Relaxed structures from a DFT study of Sb on Co's site in Co (P63/mmc)

They can include metastable forms and reference structures, such as a clean host or a free molecule. Learned potentials proposed many of the starting structures, and made any amorphous part.

A periodic cell (Co95Sb, net moment 157.8 μB), relaxed in RPBE:
96
Lattice="10.0649 0 0 -5.0325 8.7165 0 0 0 12.2159" pbc="T T T"
Sb 0.004 1.455 1.013
Co 2.6 1.454 1.013
Co 5.037 1.452 1.013
Co 7.473 1.454 1.013
Co 3.785 3.637 1.013
Co 6.287 3.637 1.013
Co -1.295 3.702 1.013
Co 1.302 3.703 1.013
Co -2.511 5.813 1.013
Co 0.004 5.827 1.013
Co 2.519 5.813 1.013
Co 5.036 5.804 1.013
Co -3.731 7.922 1.013
Co 3.738 7.922 1.013
Co -1.242 7.984 1.013
Co 1.249 7.984 1.013
Co 1.3 0.706 3.142
Co 3.788 0.724 3.055
Co 6.284 0.724 3.055
Co 8.772 0.706 3.142
Co 2.524 2.909 3.051
Co 5.036 2.904 3.05
Co 7.549 2.909 3.052
Co 0.004 2.951 3.142
Co -1.256 5.097 3.055
Co 1.264 5.097 3.055
Co 3.776 5.087 3.05
Co 6.296 5.087 3.05
Co -2.504 7.258 3.055
Co 0.004 7.265 3.058
Co 2.511 7.258 3.055
Co 5.036 7.261 3.051
Co 0.004 1.454 5.101
Co 2.53 1.456 5.099
Co 5.036 1.457 5.09
Co 7.542 1.456 5.099
Co -1.261 3.641 5.098
Co 1.268 3.641 5.099
Co 3.779 3.634 5.083
Co 6.293 3.634 5.083
Co -2.515 5.811 5.089
Co 0.004 5.812 5.091
Co 2.522 5.811 5.089
Co 5.036 5.811 5.083
Co -3.767 7.982 5.098
Co -1.255 7.991 5.091
Co 1.262 7.991 5.091
Co 3.774 7.982 5.098
Co 1.267 0.724 7.121
Co 3.783 0.723 7.12
Co 6.289 0.723 7.121
Co 8.805 0.724 7.121
Co 0.004 2.913 7.121
Co 2.521 2.907 7.12
Co 5.036 2.906 7.12
Co 7.551 2.907 7.121
Co -1.254 5.092 7.121
Co 1.261 5.092 7.12
Co 3.777 5.086 7.12
Co 6.295 5.086 7.121
Co -2.507 7.263 7.12
Co 0.003 7.265 7.12
Co 2.513 7.263 7.12
Co 5.036 7.264 7.121
Co 0.004 1.454 9.141
Co 2.53 1.456 9.143
Co 7.542 1.456 9.143
Co -1.261 3.641 9.143
Co 1.268 3.641 9.143
Co -3.767 7.982 9.143
Co 3.774 7.982 9.143
Co 5.036 1.457 9.152
Co 3.779 3.634 9.159
Co 6.293 3.634 9.159
Co -2.515 5.811 9.152
Co 0.004 5.812 9.15
Co 2.522 5.811 9.152
Co 5.036 5.811 9.159
Co -1.255 7.991 9.151
Co 1.262 7.991 9.151
Co 1.3 0.706 11.1
Co 8.773 0.706 11.1
Co 0.004 2.951 11.1
Co 3.788 0.724 11.186
Co 6.284 0.724 11.186
Co 2.524 2.909 11.19
Co 5.036 2.904 11.191
Co 7.549 2.909 11.19
Co -1.256 5.097 11.186
Co 1.264 5.097 11.186
Co 3.776 5.087 11.19
Co 6.297 5.087 11.191
Co -2.504 7.258 11.186
Co 0.004 7.265 11.183
Co 2.512 7.258 11.186
Co 5.036 7.261 11.19

A periodic cell (Co95Sb, net moment 154.3 μB), relaxed in RPBE:
96
Lattice="10.0649 0 0 -5.0325 8.7165 0 0 0 12.2159" pbc="T T T"
Sb 0 1.453 1.018
Co 2.597 1.453 1.018
Co 5.032 1.451 1.018
Co 7.468 1.453 1.018
Co 3.782 3.636 1.018
Co 6.283 3.636 1.018
Co -1.299 3.702 1.018
Co 1.299 3.702 1.018
Co -2.515 5.812 1.018
Co 0 5.826 1.018
Co 2.515 5.812 1.018
Co 5.032 5.802 1.018
Co -3.734 7.92 1.018
Co 3.734 7.92 1.018
Co -1.245 7.983 1.018
Co 1.245 7.983 1.018
Co 1.297 0.704 3.148
Co 3.784 0.723 3.06
Co 6.28 0.723 3.06
Co 8.768 0.704 3.148
Co 2.52 2.908 3.056
Co 5.032 2.904 3.057
Co 7.545 2.908 3.056
Co 0 2.951 3.148
Co -1.26 5.095 3.06
Co 1.26 5.095 3.06
Co 3.773 5.086 3.057
Co 6.292 5.086 3.057
Co -2.508 7.257 3.06
Co 0 7.264 3.063
Co 2.508 7.257 3.06
Co 5.032 7.259 3.056
Co 0 1.453 5.107
Co 2.526 1.455 5.105
Co 5.032 1.456 5.095
Co 7.538 1.455 5.105
Co -1.265 3.64 5.105
Co 1.265 3.64 5.105
Co 3.775 3.632 5.088
Co 6.29 3.632 5.088
Co -2.519 5.809 5.095
Co 0 5.812 5.097
Co 2.519 5.809 5.095
Co 5.032 5.81 5.088
Co -3.771 7.98 5.105
Co -1.258 7.99 5.097
Co 1.258 7.99 5.097
Co 3.771 7.98 5.105
Co 1.264 0.723 7.126
Co 3.779 0.722 7.126
Co 6.285 0.722 7.126
Co 8.801 0.723 7.126
Co 0 2.912 7.126
Co 2.518 2.906 7.126
Co 5.032 2.905 7.126
Co 7.547 2.906 7.126
Co -1.257 5.091 7.126
Co 1.257 5.091 7.126
Co 3.774 5.085 7.126
Co 6.291 5.085 7.126
Co -2.51 7.262 7.126
Co 0 7.264 7.126
Co 2.51 7.262 7.126
Co 5.032 7.262 7.126
Co 0 1.453 9.145
Co 2.526 1.455 9.147
Co 7.538 1.455 9.147
Co -1.265 3.64 9.147
Co 1.265 3.64 9.147
Co -3.771 7.98 9.147
Co 3.771 7.98 9.147
Co 5.032 1.456 9.157
Co 3.775 3.632 9.164
Co 6.29 3.632 9.164
Co -2.519 5.809 9.157
Co 0 5.812 9.155
Co 2.519 5.809 9.157
Co 5.032 5.81 9.164
Co -1.258 7.99 9.155
Co 1.258 7.99 9.155
Co 1.297 0.704 11.103
Co 8.768 0.704 11.103
Co 0 2.951 11.103
Co 3.784 0.723 11.191
Co 6.28 0.723 11.191
Co 2.52 2.908 11.196
Co 5.032 2.904 11.195
Co 7.545 2.908 11.196
Co -1.26 5.095 11.191
Co 1.26 5.095 11.191
Co 3.773 5.086 11.195
Co 6.292 5.086 11.195
Co -2.508 7.257 11.191
Co 0 7.264 11.189
Co 2.508 7.257 11.191
Co 5.032 7.259 11.196

A periodic cell (Co95Sb, net moment 147 μB), relaxed in PBEsol:
96
Lattice="9.825 0 0 -4.9125 8.5087 0 0 0 11.9028" pbc="T T T"
Sb 0 1.418 0.992
Co 2.533 1.42 0.992
Co 4.912 1.415 0.992
Co 7.292 1.42 0.992
Co 3.691 3.549 0.992
Co 6.134 3.549 0.992
Co -1.268 3.611 0.992
Co 1.268 3.611 0.992
Co -2.454 5.674 0.992
Co 0 5.683 0.992
Co 2.454 5.674 0.992
Co 4.912 5.665 0.992
Co -3.648 7.732 0.992
Co 3.648 7.732 0.992
Co -1.219 7.794 0.992
Co 1.219 7.794 0.992
Co 3.694 0.706 2.983
Co 6.131 0.706 2.983
Co 2.459 2.838 2.978
Co 4.912 2.835 2.978
Co 7.366 2.838 2.978
Co -1.23 4.973 2.983
Co 1.23 4.973 2.983
Co 3.683 4.964 2.978
Co 6.142 4.964 2.978
Co -2.449 7.084 2.983
Co 0 7.091 2.982
Co 2.449 7.084 2.983
Co 4.912 7.087 2.978
Co 1.267 0.687 3.063
Co 8.558 0.687 3.063
Co 0 2.881 3.063
Co 0 1.418 4.972
Co 2.466 1.42 4.975
Co 4.912 1.421 4.965
Co 7.359 1.42 4.975
Co 3.685 3.546 4.958
Co 6.139 3.546 4.958
Co -1.235 3.553 4.975
Co 1.235 3.553 4.975
Co -2.459 5.671 4.965
Co 0 5.673 4.964
Co 2.459 5.671 4.965
Co 4.912 5.671 4.958
Co -3.681 7.79 4.975
Co -1.228 7.799 4.964
Co 1.228 7.799 4.964
Co 3.681 7.79 4.975
Co 1.232 0.707 6.943
Co 3.689 0.705 6.943
Co 6.136 0.705 6.943
Co 8.593 0.707 6.943
Co 0 2.841 6.943
Co 2.458 2.837 6.943
Co 4.912 2.837 6.943
Co 7.367 2.837 6.943
Co -1.226 4.969 6.943
Co 1.226 4.969 6.943
Co 3.685 4.963 6.943
Co 6.14 4.963 6.943
Co -2.45 7.089 6.943
Co 0 7.091 6.943
Co 2.45 7.089 6.943
Co 4.912 7.088 6.943
Co 0 1.418 8.914
Co 2.466 1.42 8.911
Co 4.912 1.421 8.922
Co 7.359 1.42 8.911
Co 3.685 3.546 8.929
Co 6.139 3.546 8.929
Co -1.235 3.553 8.911
Co 1.235 3.553 8.911
Co -2.459 5.671 8.922
Co 0 5.673 8.922
Co 2.459 5.671 8.922
Co 4.912 5.671 8.929
Co -3.681 7.79 8.911
Co -1.228 7.799 8.922
Co 1.228 7.799 8.922
Co 3.681 7.79 8.911
Co 1.267 0.687 10.823
Co 8.558 0.687 10.823
Co 0 2.881 10.823
Co 3.694 0.706 10.904
Co 6.131 0.706 10.904
Co 2.459 2.838 10.909
Co 4.912 2.835 10.908
Co 7.366 2.838 10.909
Co -1.23 4.973 10.904
Co 1.23 4.973 10.904
Co 3.683 4.964 10.908
Co 6.142 4.964 10.908
Co -2.449 7.084 10.904
Co 0 7.091 10.905
Co 2.449 7.084 10.904
Co 4.912 7.087 10.909
